Relaxed point defects in Na3K3Zn2Be4P6 (C2/m)

Each is one defect in a periodic cell, named by the atoms that it adds and removes. Nearby atoms may have rearranged, and its site needn't be the most stable one. Unless it was free, the lattice is the bulk crystal's, which may come from another functional.

One P vacancy (Be12K9Na9P17Zn6, charge +3), relaxed in r2SCAN:
53
Lattice="9.91 -5.7221 0.008 9.91 5.7221 0.008 6.5978 0 9.4878" pbc="T T T"
Be 10.715 -3.202 2.125
Be 7.695 -1.889 2.136
Zn 4.992 0.003 2.083
P 8.643 0.001 2.145
Zn 10.939 0.03 2.118
Zn 17.58 -0.011 2.129
Be 7.662 1.875 2.139
Be 10.702 3.183 2.143
P 8.804 -3.718 2.186
P 5.574 -2.107 2.193
P 12.216 -1.93 2.198
Be 14.325 -1.855 2.151
P 15.301 -0.003 2.169
Be 14.34 1.849 2.155
P 12.245 1.981 2.211
P 5.56 2.114 2.199
P 8.796 3.696 2.185
K 13.228 -3.798 4.792
K 16.533 -1.922 4.831
K 13.182 0.001 4.819
K 19.796 -0.001 4.788
K 16.534 1.91 4.824
K 13.248 3.797 4.803
K 9.849 -1.831 4.894
K 6.677 -0.004 4.905
K 9.841 1.819 4.905
P 14.24 -2.029 7.285
P 20.85 -2.023 7.295
Zn 15.412 -0.007 7.283
P 17.734 0.003 7.334
Zn 22.012 -0.007 7.33
P 24.331 0.004 7.336
P 14.252 2.011 7.295
P 20.861 2.006 7.293
Be 15.412 -3.811 7.371
Be 12.109 -1.904 7.36
Be 18.718 -1.899 7.377
Be 12.111 1.915 7.364
Be 18.717 1.911 7.375
P 17.543 3.696 7.441
Be 15.41 3.824 7.371
P 17.559 -3.716 7.454
Zn 8.798 -0.011 7.499
P 11.119 0.003 7.473
Na 16.427 -1.837 9.317
Na 13.344 -0.008 9.278
Na 16.406 1.847 9.309
Na 13.187 -3.812 9.391
Na 19.881 -3.686 9.427
Na 19.841 0.002 9.403
Na 26.315 0.001 9.438
Na 19.887 3.683 9.427
Na 13.189 3.805 9.391

One Be vacancy (Be11K9Na9P18Zn6, charge -2), loosely relaxed in r2SCAN:
53
Lattice="9.91 -5.7221 0.008 9.91 5.7221 0.008 6.5978 0 9.4878" pbc="T T T"
Na 6.592 0.026 0.048
Na 9.899 1.925 0.046
Na 9.942 -1.952 0.059
Na 19.804 0.015 0.055
Na 16.495 1.921 0.054
Na 13.236 3.798 0.051
Na 16.348 -1.927 0.222
Na 13.262 -0.171 0.215
Na 13.326 -3.623 0.254
Be 7.697 -1.922 2.128
P 2.078 0.002 2.146
Zn 4.444 0.015 2.139
P 8.699 -0.027 2.1
Zn 10.993 -0.027 2.134
Zn 17.589 0.026 2.138
P 15.325 0.094 2.145
Be 7.703 1.821 2.148
Be 14.364 1.931 2.146
Be 11.006 3.811 2.15
Be 10.94 -3.789 2.158
P 8.846 -3.709 2.188
P 5.562 -1.993 2.171
P 12.043 -2.033 2.211
P 5.646 1.94 2.224
P 12.181 2.029 2.193
P 8.863 3.7 2.185
K 13.274 -3.734 4.58
K 16.419 -1.882 4.601
K 13.256 -0.106 4.581
K 9.886 -1.901 4.726
K 6.629 -0.012 4.72
K 19.812 0.01 4.724
K 9.897 1.879 4.714
K 16.5 1.903 4.731
K 13.222 3.833 4.721
Be 15.41 -3.807 7.326
P 17.549 -3.703 7.289
P 14.237 -2.033 7.301
P 20.843 -2.031 7.304
Be 12.113 -1.902 7.324
Be 18.712 -1.901 7.341
P 11.133 0.003 7.305
P 17.733 0.002 7.336
P 24.338 0.005 7.321
Be 12.111 1.912 7.334
P 14.248 2.013 7.31
P 20.857 2.016 7.302
P 17.543 3.698 7.346
Zn 8.809 0.014 7.394
Zn 15.401 -0.013 7.359
Zn 22.01 -0.001 7.369
Be 18.719 1.909 7.377
Be 15.404 3.823 7.371

One Be vacancy (Be11K9Na9P18Zn6, charge -1, atomic moments summing to 0.6 μB), loosely relaxed in r2SCAN:
53
Lattice="9.91 -5.7221 0.008 9.91 5.7221 0.008 6.5978 0 9.4878" pbc="T T T"
Na 9.92 -1.945 0.016
Na 19.8 0.004 0.026
Na 16.492 1.914 0.032
Na 13.223 3.773 0.013
Na 13.282 -3.68 0.161
Na 16.367 -1.913 0.171
Na 13.277 -0.143 0.163
Be 7.707 -1.899 2.138
Zn 4.403 -0.026 2.127
P 8.691 -0.004 2.143
Zn 11.02 0.023 2.132
Zn 17.592 0.049 2.139
Be 7.749 1.914 2.139
Be 14.37 1.927 2.149
Be 11.012 3.814 2.148
Be 10.952 -3.813 2.152
P 8.85 -3.686 2.182
P 5.576 -1.998 2.174
P 12.023 -2.041 2.201
P 2.076 0 2.15
P 15.326 0.074 2.159
P 5.649 1.867 2.191
P 12.191 2.037 2.189
P 8.877 3.728 2.181
K 16.423 -1.884 4.632
K 13.255 -0.086 4.626
K 13.247 -3.767 4.65
K 19.801 0.008 4.747
K 9.904 1.898 4.747
K 16.503 1.902 4.749
K 9.881 -1.897 4.758
K 6.622 -0.021 4.758
K 13.218 3.816 4.751
Be 15.41 -3.807 7.332
P 17.551 -3.706 7.299
P 14.235 -2.033 7.306
P 20.841 -2.032 7.319
Be 12.109 -1.902 7.329
Be 18.709 -1.899 7.348
P 11.13 0.005 7.318
P 24.334 0.007 7.324
Be 12.112 1.912 7.345
P 14.25 2.012 7.329
P 20.86 2.012 7.301
P 17.541 3.696 7.347
Zn 8.806 0.007 7.39
Zn 15.403 -0.012 7.357
P 17.732 0.003 7.351
Zn 22.009 -0.006 7.372
Be 18.72 1.909 7.374
Be 15.402 3.825 7.372
Na 13.203 0 9.491
Na 16.508 1.942 9.493

One interstitial P atom (Be12K9Na9P19Zn6, charge +1), relaxed in r2SCAN:
55
Lattice="9.91 -5.7221 0.008 9.91 5.7221 0.008 6.5978 0 9.4878" pbc="T T T"
Na 13.227 -3.76 0.015
Na 16.422 -1.854 0.035
Na 9.858 -5.643 0.056
Na 8.905 1.882 0.125
Be 11.018 -3.759 2.117
P 12.156 -1.924 2.116
Zn 4.405 0.042 2.129
P 2.085 0.051 2.106
Zn 10.95 0.072 2.062
Be 14.399 1.964 2.112
P 12.232 2.156 2.051
Be 10.945 3.908 2.094
P 8.895 -3.652 2.166
P 5.6 -1.963 2.193
Be 7.735 -1.88 2.184
Be 14.293 -1.86 2.154
P 15.289 0.049 2.187
Zn 17.615 0.06 2.192
P 5.542 2.07 2.184
P 8.645 0.049 2.307
Be 7.636 1.95 2.33
P 8.82 3.753 2.269
K 13.245 -3.797 4.704
K 16.491 -1.915 4.738
K 13.211 -0.004 4.721
K 19.897 0.026 4.714
K 13.226 3.846 4.716
K 9.923 -1.906 4.781
K 6.597 -0.005 4.764
K 9.927 1.904 4.771
K 16.615 1.957 4.82
P 17.785 -0.111 7.045
P 14.259 1.976 7.206
P 21.009 1.983 7.22
Be 15.465 -3.847 7.323
P 17.595 -3.803 7.288
P 14.315 -2.051 7.312
P 20.896 -2.062 7.329
Be 18.76 -1.977 7.262
Be 12.202 -1.936 7.301
P 11.167 -0.051 7.329
Zn 15.481 -0.033 7.282
Zn 22.092 -0.049 7.287
P 24.411 -0.044 7.275
Be 12.127 1.877 7.326
Zn 8.851 -0.072 7.536
Be 18.922 1.703 7.525
Be 15.403 3.77 7.465
P 17.54 3.58 7.903
Na 16.556 -1.918 9.421
Na 19.948 -0.173 9.412
P 18.045 1.889 9.431
Na 13.268 -3.793 9.462
Na 10.211 -1.88 9.452
Na 13.178 -0.119 9.482

One interstitial P atom (Be12K9Na9P19Zn6, charge +3), relaxed in r2SCAN:
55
Lattice="9.91 -5.7221 0.008 9.91 5.7221 0.008 6.5978 0 9.4878" pbc="T T T"
Na 9.871 -2.011 0.043
Na 13.44 -0.149 0.012
Na 9.869 -5.653 0.058
Na 13.285 -3.803 0.088
Na 16.37 -1.801 0.069
Na 6.53 -0.198 0.069
Na 8.581 1.933 0.193
P 12.17 1.989 1.576
Be 14.396 1.879 1.949
Zn 10.929 -0.07 2.049
Be 10.93 3.827 2.005
P 12.17 -2.015 2.142
P 2.08 -0.045 2.096
Zn 4.404 -0.008 2.146
Be 11.01 -3.843 2.154
P 8.884 -3.712 2.207
P 5.555 -2.037 2.18
Be 7.704 -1.946 2.221
Be 14.304 -1.918 2.189
P 15.295 -0.009 2.216
Zn 17.629 0.003 2.227
P 5.561 2.02 2.224
P 8.643 -0.015 2.311
Be 7.642 1.888 2.435
P 8.839 3.689 2.353
K 13.253 -3.839 4.719
K 9.967 -1.897 4.742
K 13.212 -0.047 4.718
K 13.184 3.796 4.671
K 16.516 -1.872 4.803
K 6.599 -0.045 4.79
K 19.88 -0.022 4.755
K 9.935 1.876 4.813
K 16.543 1.908 4.753
P 14.263 2.006 7.144
P 21.029 2.008 7.238
P 14.338 -2.034 7.322
Be 12.221 -1.898 7.297
P 11.199 -0.02 7.333
Zn 22.116 -0.03 7.315
P 24.434 -0.027 7.327
Be 12.139 1.899 7.332
Be 18.963 1.924 7.321
Be 15.481 -3.826 7.358
P 17.61 -3.709 7.356
P 20.917 -2.025 7.364
Zn 15.399 0.008 7.385
Be 15.405 3.777 7.395
Be 18.832 -1.943 7.521
Zn 8.911 0.034 7.51
P 17.804 0.089 7.59
P 17.597 3.612 7.65
P 17.668 1.848 9.151
Na 10.172 -1.828 9.429
Na 13.313 -3.811 9.485

One interstitial P atom (Be12K9Na9P19Zn6, charge -1), loosely relaxed in r2SCAN:
55
Lattice="9.91 -5.7221 0.008 9.91 5.7221 0.008 6.5978 0 9.4878" pbc="T T T"
Na 13.078 -3.632 0.012
Na 6.891 -0.011 0.042
Na 13.099 3.637 0.027
P 8.871 -3.712 2.036
Zn 4.407 0.003 2.044
P 15.308 -0.008 2
Zn 17.62 0.001 1.991
P 8.858 3.717 2.05
Be 11.002 -3.837 2.097
P 12.171 -2.016 2.149
Be 7.701 -1.928 2.096
Be 14.325 -1.924 2.085
Be 7.698 1.907 2.103
Be 14.323 1.902 2.089
Be 11.004 3.815 2.109
P 5.569 -2.026 2.203
P 2.069 -0.008 2.195
P 8.697 -0.006 2.16
Zn 11.021 0.003 2.151
P 5.58 2.03 2.201
P 12.181 2.022 2.171
K 9.793 -2.111 4.586
K 13.493 0.001 4.563
K 9.788 2.103 4.596
K 16.528 -1.891 4.708
K 6.641 0 4.738
K 19.799 -0.001 4.711
K 16.531 1.883 4.705
K 13.17 -3.769 4.751
K 13.182 3.776 4.754
P 11.099 -0.005 6.23
Be 15.401 -3.797 7.308
P 17.56 -3.698 7.273
P 14.241 -1.995 7.277
P 20.826 -2.044 7.276
Be 18.717 -1.9 7.297
Be 12.036 -1.755 7.285
Zn 8.887 -0.009 7.26
Zn 15.426 -0.006 7.303
P 17.738 -0.001 7.277
Zn 21.994 -0.007 7.33
P 24.335 0.002 7.292
Be 12.03 1.764 7.286
Be 18.714 1.908 7.304
P 14.253 1.985 7.27
P 20.835 2.026 7.288
P 17.551 3.688 7.279
Be 15.408 3.807 7.303
P 11.112 0.011 8.401
Na 13.149 -3.72 9.387
Na 16.518 -1.931 9.429
Na 6.667 -0.007 9.382
Na 19.799 -0.01 9.429
Na 16.498 1.93 9.428
Na 13.154 3.707 9.391

One interstitial P atom (Be12K9Na9P19Zn6, charge -3), loosely relaxed in r2SCAN:
55
Lattice="9.91 -5.7221 0.008 9.91 5.7221 0.008 6.5978 0 9.4878" pbc="T T T"
Na 13.273 -3.647 0.086
Na 19.639 -0.003 0.11
Na 13.273 3.656 0.083
P 15.288 -0.004 0.784
Be 10.968 -3.796 2.146
Zn 4.411 0.006 2.124
Be 10.978 3.775 2.141
P 8.82 -3.708 2.177
P 5.547 -2.049 2.183
P 12.147 -1.977 2.191
Be 7.669 -1.917 2.151
Be 14.465 -1.586 2.205
P 2.052 -0.008 2.158
P 8.635 -0.011 2.172
Zn 10.948 0.001 2.154
Zn 17.289 0 2.222
Be 14.445 1.586 2.193
Be 7.668 1.893 2.161
P 12.161 1.975 2.19
P 5.562 2.063 2.19
P 8.811 3.705 2.179
P 15.28 0.004 3.595
K 13.186 -3.787 4.731
K 9.834 -1.865 4.733
K 6.592 0.002 4.746
K 19.733 -0.001 4.727
K 9.834 1.869 4.733
K 13.195 3.783 4.736
K 16.633 -2.167 4.856
K 12.789 -0.002 4.877
K 16.629 2.177 4.854
Zn 15.345 0.002 6.973
P 20.784 -2.039 7.182
P 24.308 0.007 7.225
P 20.789 2.045 7.176
Be 15.363 -3.826 7.346
P 14.187 -2.028 7.306
Be 18.684 -1.909 7.339
P 17.679 0.008 7.301
Be 18.68 1.933 7.337
P 14.198 2.028 7.32
Be 15.366 3.851 7.349
P 17.513 -3.716 7.434
Be 12.04 -1.909 7.358
Be 12.041 1.936 7.362
P 17.502 3.717 7.432
Zn 8.754 0 7.506
P 11.067 0.013 7.492
Zn 21.94 0.001 7.79
Na 19.443 0.008 9.446
Na 13.324 -3.601 9.47
Na 16.433 -1.882 9.47
Na 13.239 0.003 9.463
Na 16.429 1.883 9.466
Na 13.336 3.608 9.473

One interstitial P atom (Be12K9Na9P19Zn6, charge +2, atomic moments summing to 0.5 μB), relaxed in r2SCAN:
55
Lattice="9.91 -5.7221 0.008 9.91 5.7221 0.008 6.5978 0 9.4878" pbc="T T T"
Na 13.235 -3.774 0.04
Na 6.561 -0.136 0.022
Na 9.86 -5.645 0.068
Na 16.388 -1.847 0.057
Na 8.79 1.91 0.161
P 12.214 2.099 1.898
Be 11.01 -3.79 2.141
P 12.152 -1.962 2.132
P 2.084 0.013 2.104
Zn 4.403 0.025 2.139
Zn 10.935 0.017 2.072
Be 14.406 1.943 2.069
Be 10.923 3.891 2.063
P 8.884 -3.675 2.186
P 5.585 -1.988 2.197
Be 7.724 -1.899 2.196
Be 14.287 -1.875 2.167
P 15.285 0.026 2.187
Zn 17.614 0.04 2.212
P 5.536 2.055 2.205
P 8.64 0.026 2.313
P 8.815 3.724 2.326
Be 7.625 1.927 2.379
K 13.238 -3.822 4.718
K 13.215 -0.037 4.728
K 19.895 0.004 4.726
K 13.205 3.812 4.696
K 9.924 -1.916 4.779
K 16.485 -1.916 4.768
K 6.586 -0.03 4.781
K 9.933 1.873 4.783
K 16.594 1.934 4.807
P 17.796 -0.101 7.169
P 14.259 1.964 7.187
P 21.002 1.974 7.234
Be 15.462 -3.865 7.347
P 17.594 -3.803 7.304
P 14.317 -2.064 7.336
Be 18.769 -1.999 7.299
Be 12.2 -1.943 7.309
P 11.176 -0.055 7.328
Zn 22.087 -0.066 7.311
P 24.412 -0.056 7.322
Zn 15.457 -0.042 7.335
Be 12.126 1.864 7.337
P 20.897 -2.067 7.352
Be 15.384 3.746 7.446
Zn 8.873 -0.055 7.529
Be 18.919 1.738 7.476
P 17.562 3.602 7.833
Na 19.934 -0.166 9.444
P 17.906 1.925 9.36
Na 13.284 -3.807 9.486
Na 16.537 -1.963 9.461
Na 10.199 -1.863 9.454

One interstitial P atom (Be12K9Na9P19Zn6, charge -2, atomic moments summing to 0.4 μB), loosely relaxed in r2SCAN:
55
Lattice="9.91 -5.7221 0.008 9.91 5.7221 0.008 6.5978 0 9.4878" pbc="T T T"
Na 9.859 -1.913 0.022
Na 6.606 0 0.015
Na 9.853 1.92 0.016
Na 13.239 -3.691 0.069
Na 19.686 0.001 0.088
Na 13.245 3.702 0.069
P 15.278 -0.01 0.926
Zn 4.395 0.003 2.126
Be 10.975 3.786 2.147
Be 10.969 -3.806 2.151
P 8.826 -3.7 2.181
P 5.539 -2.039 2.175
P 12.136 -1.987 2.182
Be 7.664 -1.914 2.164
Be 14.386 -1.71 2.159
P 2.047 -0.009 2.161
P 8.637 -0.01 2.185
Zn 10.951 0.004 2.167
Zn 17.432 0.004 2.194
Be 14.374 1.702 2.156
Be 7.663 1.893 2.17
P 5.553 2.049 2.181
P 12.149 1.99 2.181
P 8.814 3.7 2.185
P 15.278 0.001 3.294
K 13.184 -3.793 4.724
K 9.84 -1.879 4.746
K 6.58 0.002 4.748
K 19.745 -0.003 4.735
K 9.841 1.881 4.747
K 13.193 3.783 4.729
K 16.581 -2.096 4.86
K 12.885 -0.001 4.887
K 16.577 2.107 4.855
P 20.79 -2.034 7.232
Zn 15.355 0.002 7.217
P 20.801 2.038 7.231
P 14.192 -2.025 7.303
Be 18.681 -1.907 7.349
P 17.682 0.012 7.302
P 24.311 0.009 7.26
Be 18.68 1.935 7.349
P 14.204 2.023 7.319
Be 15.372 -3.82 7.352
P 17.518 -3.714 7.413
Be 12.047 -1.902 7.366
Be 12.047 1.93 7.37
P 17.503 3.716 7.409
Be 15.372 3.846 7.355
Zn 8.755 0 7.474
P 11.069 0.014 7.462
Zn 21.957 -0.001 7.629
Na 19.46 0.008 9.433
Na 13.307 -3.616 9.458
Na 13.322 3.616 9.464

One interstitial Be atom (Be13K9Na9P18Zn6, charge +2), relaxed in r2SCAN:
55
Lattice="9.91 -5.7221 0.008 9.91 5.7221 0.008 6.5978 0 9.4878" pbc="T T T"
Be 7.685 -1.91 2.148
Be 14.34 -1.944 2.141
Zn 4.4 0.012 2.127
Zn 10.863 0.01 2.099
Zn 17.745 0.013 2.143
Be 7.677 1.912 2.148
Be 14.356 1.95 2.143
Be 10.972 -3.861 2.161
P 8.877 -3.661 2.2
P 5.559 -2.001 2.18
P 12.199 -1.93 2.202
P 2.081 -0.004 2.168
P 8.626 0.006 2.164
Be 13.187 0.015 2.24
P 15.281 -0.002 2.164
P 5.562 2.029 2.185
P 12.215 1.954 2.216
P 8.867 3.69 2.191
Be 10.978 3.839 2.161
K 13.219 -3.825 4.797
K 9.887 -1.878 4.814
K 16.515 -1.91 4.8
K 6.589 0.002 4.788
K 19.828 -0.001 4.811
K 9.881 1.882 4.808
K 16.51 1.912 4.804
K 13.228 3.827 4.802
K 13.214 -0.001 5.096
P 17.554 -3.708 7.344
P 20.851 -2.028 7.32
Be 18.708 -1.909 7.344
P 17.712 0.002 7.326
Zn 22.041 -0.004 7.346
Be 18.707 1.92 7.347
P 20.861 2.016 7.321
P 17.544 3.694 7.345
Be 15.415 -3.814 7.374
P 14.243 -2.035 7.368
Be 12.106 -1.904 7.407
Zn 8.788 -0.006 7.385
P 11.106 0.002 7.427
Zn 15.405 -0.005 7.417
P 24.343 0.002 7.387
Be 12.103 1.916 7.406
P 14.252 2.022 7.375
Be 15.417 3.826 7.377
Na 19.842 -0.001 9.122
Na 13.218 -3.783 9.445
Na 16.468 -1.953 9.43
Na 9.915 -1.922 9.445
Na 6.627 -0.004 9.427
Na 9.908 1.917 9.44
Na 16.454 1.951 9.428
Na 13.202 0.001 9.479
Na 13.222 3.784 9.453

One interstitial Zn atom (Be12K9Na9P18Zn7, charge +2), relaxed in r2SCAN:
55
Lattice="9.91 -5.7221 0.008 9.91 5.7221 0.008 6.5978 0 9.4878" pbc="T T T"
Na 9.883 -5.681 0.039
Na 6.655 -3.81 0.027
Na 9.871 -1.994 0.03
Na 13.218 -3.818 0.058
Na 16.489 -1.937 0.068
Na 3.557 -1.618 0.062
Na 13.419 -0.415 0.081
Na 6.582 -0.027 0.05
Na 9.322 1.915 0.11
P 12.171 2.021 1.893
P 2.082 -0.012 2.149
Zn 10.977 -0.041 2.055
Be 14.35 1.885 2.058
Be 10.97 3.836 2.058
Be 10.998 -3.833 2.173
P 8.871 -3.703 2.218
P 5.552 -2.017 2.189
P 12.167 -2.026 2.2
Be 7.696 -1.929 2.178
Be 14.308 -1.934 2.246
Zn 4.413 0.021 2.218
P 8.662 -0.009 2.195
P 15.292 -0.017 2.215
Zn 17.617 0.006 2.184
Be 7.669 1.894 2.268
P 5.565 2.026 2.283
P 8.846 3.704 2.252
K 9.946 -1.846 4.705
K 19.845 -0.072 4.723
K 13.193 -0.013 4.743
K 16.447 1.896 4.729
K 13.179 3.781 4.72
K 13.186 -3.846 4.786
K 16.519 -1.876 4.807
K 6.605 -0.036 4.795
K 9.898 1.867 4.755
Be 18.754 1.907 6.989
P 17.553 -3.724 7.343
P 14.24 -2.045 7.336
P 20.846 -2.049 7.313
P 11.129 -0.006 7.323
Be 12.1 1.898 7.346
P 14.233 1.997 7.293
Be 15.412 -3.828 7.37
Be 12.118 -1.894 7.356
Be 18.733 -1.932 7.409
Zn 8.81 -0.012 7.408
Zn 15.381 -0.017 7.403
Zn 22.021 -0.037 7.381
P 24.343 -0.023 7.375
P 20.829 1.999 7.37
Be 15.391 3.789 7.391
P 17.758 0.044 7.499
P 17.568 3.623 7.458
Zn 18.552 1.862 9.103

P in place of one K atom (Be12K8Na9P19Zn6, charge +2), relaxed in r2SCAN:
54
Lattice="9.91 -5.7221 0.008 9.91 5.7221 0.008 6.5978 0 9.4878" pbc="T T T"
Na 6.622 -3.758 0.025
Na 3.248 1.862 0.037
Na 6.689 3.856 0.013
Na 3.295 -1.877 0.051
Na 13.24 0.055 0.076
Be 11.003 -3.803 2.11
P 8.861 -3.687 2.077
P 12.155 -2.011 2.128
Be 7.707 -1.874 2.093
Be 14.319 -1.876 2.123
P 2.067 -0.001 2.082
Zn 4.398 0.034 2.095
P 8.691 0.002 2.064
Zn 11.012 0.025 2.091
Zn 17.671 0.034 2.142
Be 7.715 1.935 2.062
Be 14.331 1.94 2.149
P 5.561 2.027 2.107
P 12.164 2.025 2.147
P 8.85 3.701 2.063
Be 10.99 3.864 2.13
P 5.555 -1.998 2.18
P 15.31 -0.002 2.166
K 13.074 -3.866 4.711
K 9.926 -2.033 4.714
K 16.624 -1.912 4.69
K 6.612 0.003 4.693
K 13.186 -0.016 4.669
K 9.865 1.942 4.685
K 16.623 1.872 4.692
K 13.072 3.905 4.707
P 19.642 -0.78 5.904
Zn 15.337 -0.015 7.23
P 18.002 0.022 7.176
P 14.292 2.031 7.245
Be 15.377 -3.838 7.318
P 17.505 -3.785 7.348
P 14.282 -2.031 7.26
P 24.299 -0.016 7.269
P 11.139 0.058 7.311
Be 12.15 1.902 7.269
P 17.546 3.704 7.296
Be 15.416 3.843 7.284
Be 18.647 -2.057 7.426
Be 12.165 -1.804 7.386
Zn 8.821 -0.019 7.351
Zn 21.986 0.125 7.391
Be 18.808 2.044 7.361
P 20.811 -1.974 7.473
P 20.909 2.141 7.473
Na 16.47 -1.969 9.479
Na 6.573 0.001 9.45
Na 13.205 0.051 9.48
Na 16.506 2.007 9.477

P in place of one K atom (Be12K8Na9P19Zn6, charge -4), relaxed in r2SCAN:
54
Lattice="9.91 -5.7221 0.008 9.91 5.7221 0.008 6.5978 0 9.4878" pbc="T T T"
Na 6.611 -0.001 0.007
Na 16.584 -1.836 0.107
Na 13.502 -0.012 0.109
Na 16.579 1.828 0.104
Zn 11.029 0.011 1.595
P 8.916 -3.666 1.958
P 2.092 -0.01 1.959
P 8.906 3.681 1.952
Be 11.033 -3.812 2.056
Be 7.739 -1.902 2.094
Zn 4.402 0.006 2.061
P 8.697 -0.001 2.142
Be 7.742 1.888 2.102
Be 11.034 3.787 2.052
P 5.576 -2.002 2.178
P 12.196 -2.028 2.197
Be 14.328 -1.899 2.191
Be 14.333 1.877 2.189
P 5.589 2.015 2.196
P 12.214 2.036 2.214
P 15.37 -0.009 2.278
Zn 18.203 0.008 2.975
K 12.999 -3.94 4.733
K 9.883 -2.257 4.718
K 16.417 -1.941 4.704
K 6.643 0.002 4.666
K 13.077 -0.001 4.668
K 16.41 1.941 4.692
K 9.873 2.283 4.717
K 12.993 3.947 4.734
P 18.794 0.006 5.33
Be 18.747 -1.517 7.084
Be 18.728 1.536 7.074
P 17.574 3.633 7.128
Be 15.455 -3.811 7.245
P 17.586 -3.652 7.152
Zn 8.781 -0.008 7.234
P 24.383 0.005 7.236
P 14.287 2.009 7.226
Be 15.46 3.826 7.22
P 14.273 -2.019 7.257
P 11.133 0.005 7.312
Be 12.135 -1.915 7.374
Zn 22.044 -0.002 7.375
Be 12.128 1.925 7.366
P 20.923 -2.019 7.501
Zn 15.51 -0.005 7.508
P 20.936 2.014 7.511
P 17.711 0.009 8.369
Na 19.757 -3.734 9.425
Na 16.507 -2.138 9.396
Na 16.477 2.145 9.387
Na 19.764 3.723 9.431
Na 26.319 0 9.484

P in place of one K atom (Be12K8Na9P19Zn6, charge -1, atomic moments summing to 0.5 μB), loosely relaxed in r2SCAN:
54
Lattice="9.91 -5.7221 0.008 9.91 5.7221 0.008 6.5978 0 9.4878" pbc="T T T"
Na 13.21 -3.804 0.018
Na 6.618 -0.011 0.039
Na 13.251 0.034 0.01
Na 9.911 1.96 0.022
Na 13.23 3.825 0.081
P 8.88 -3.692 1.644
P 12.227 -1.944 2.001
P 8.722 0.076 1.988
Be 14.337 -1.888 2.147
Zn 11.039 0.044 2.102
Zn 17.603 -0.028 2.086
Be 7.717 1.933 2.148
Be 10.991 -3.718 2.243
Zn 4.426 0.038 2.228
P 15.311 0.04 2.222
Be 14.336 1.953 2.229
P 5.593 2.056 2.239
P 12.208 2.072 2.249
P 8.897 3.744 2.238
Be 11.041 3.853 2.224
P 5.601 -1.99 2.298
Be 7.807 -1.875 2.255
P 2.081 0.04 2.269
P 9.332 -2.916 3.615
K 12.977 -3.684 4.752
K 16.509 -1.899 4.776
K 6.804 -0.118 4.762
K 13.082 -0.061 4.766
K 19.847 -0.013 4.85
K 9.92 1.757 4.76
K 13.24 3.874 4.812
K 16.496 1.917 4.858
Be 15.428 -3.795 7.347
P 17.581 -3.715 7.281
P 14.24 -2.014 7.281
P 20.868 -2.018 7.313
Be 18.737 -1.901 7.345
P 17.746 0.014 7.343
P 14.256 2.031 7.33
Be 12.099 -1.887 7.387
Zn 8.837 -0.035 7.374
Zn 15.403 0.009 7.371
Zn 22.032 0.019 7.419
P 24.358 0.022 7.405
Be 12.119 1.919 7.384
Be 18.734 1.944 7.384
Be 15.427 3.839 7.409
P 11.145 0.018 7.466
P 20.865 2.024 7.451
P 17.543 3.702 7.451
Na 16.608 -1.82 9.386
Na 13.11 -3.699 9.484
Na 6.717 -0.048 9.474
Na 13.204 3.768 9.483

P in place of one Na atom (Be12K9Na8P19Zn6, charge +2), loosely relaxed in r2SCAN:
54
Lattice="9.91 -5.7221 0.008 9.91 5.7221 0.008 6.5978 0 9.4878" pbc="T T T"
Na 13.243 3.754 0.035
Na 9.905 5.524 0.016
P 10.307 -2.472 0.27
P 8.927 -3.603 1.787
P 12.054 -2.032 1.867
Be 14.343 -1.908 1.972
Zn 17.588 -0.044 1.97
Be 11.05 -3.923 2.067
Be 7.696 -1.822 2.066
P 15.275 0.015 2.115
Zn 10.927 0.066 2.066
Be 14.305 1.913 2.15
P 5.581 -2.023 2.226
P 2.108 -0.053 2.166
Zn 4.434 -0.006 2.152
P 8.64 0.059 2.246
Be 7.671 1.948 2.192
P 5.539 2.047 2.193
P 12.181 2.015 2.201
P 8.866 3.731 2.2
Be 11.006 3.784 2.165
K 13.191 -3.813 4.735
K 9.859 -1.872 4.714
K 16.5 -1.892 4.795
K 6.563 0.016 4.783
K 13.212 0.015 4.758
K 19.82 0.001 4.751
K 9.92 1.921 4.765
K 16.481 1.876 4.781
K 13.211 3.831 4.772
P 14.197 -2.001 7.261
P 20.842 -2.011 7.34
Be 12.07 -1.876 7.29
P 11.103 0.045 7.299
P 17.742 0.054 7.291
Be 12.117 1.936 7.341
P 14.253 2.001 7.323
Be 18.711 1.96 7.304
P 20.84 2.04 7.281
P 17.515 3.738 7.294
Zn 15.43 -0.041 7.421
Zn 21.998 0.023 7.36
P 24.329 0.022 7.39
Be 15.384 3.827 7.359
Be 15.306 -3.767 7.499
Be 18.746 -1.789 7.471
Zn 8.811 -0.029 7.537
P 17.509 -3.601 7.92
Na 13.089 -3.73 9.427
Na 19.803 0.131 9.436
Na 13.207 3.757 9.415
Na 13.234 0.013 9.461
Na 10.086 1.843 9.477
Na 16.474 1.92 9.457

P in place of one Na atom (Be12K9Na8P19Zn6, charge -2), relaxed in r2SCAN:
54
Lattice="9.91 -5.7221 0.008 9.91 5.7221 0.008 6.5978 0 9.4878" pbc="T T T"
Na 6.563 -3.757 0.041
Na 13.14 -3.825 0.012
Na 9.907 -2.121 0.01
Na 9.898 2.111 0.018
Na 6.632 -0.002 0.051
Na 6.588 3.749 0.064
Zn 17.707 0.009 1.862
Be 14.315 -1.902 2.147
P 8.703 -0.003 2.148
Zn 11.016 0.004 2.085
Be 14.314 1.887 2.138
P 12.182 2.025 2.149
Be 10.983 -3.835 2.184
P 5.565 -2.012 2.179
P 12.169 -2.014 2.152
Be 7.727 -1.918 2.192
P 2.08 -0.004 2.214
Zn 4.394 0.005 2.175
P 15.299 -0.004 2.189
Be 7.726 1.906 2.204
P 5.576 2.023 2.205
Be 10.987 3.819 2.178
P 8.884 -3.658 2.374
P 8.87 3.673 2.374
K 13.202 -3.702 4.714
K 6.74 -0.007 4.696
K 19.765 0.005 4.722
K 13.21 3.707 4.712
K 9.967 -1.852 4.782
K 16.505 -1.873 4.76
K 13.236 0.003 4.784
K 9.981 1.86 4.778
K 16.502 1.889 4.768
P 24.268 0.009 6.758
P 17.631 -3.688 7.165
Zn 21.979 -0.011 7.226
P 17.624 3.68 7.228
Be 18.742 -1.904 7.319
Be 18.74 1.914 7.327
P 20.889 2.029 7.324
P 14.276 -2.059 7.421
P 20.879 -2.044 7.372
Be 12.16 -1.895 7.401
Zn 8.793 -0.002 7.387
P 11.161 0.002 7.381
P 17.757 0.003 7.359
Be 12.162 1.906 7.415
P 14.289 2.047 7.419
Be 15.475 -3.949 7.463
Zn 15.424 -0.004 7.463
Be 15.486 3.977 7.49
P 25.039 0.015 8.843
Na 19.842 -0.009 9.481
Na 19.753 3.823 9.49
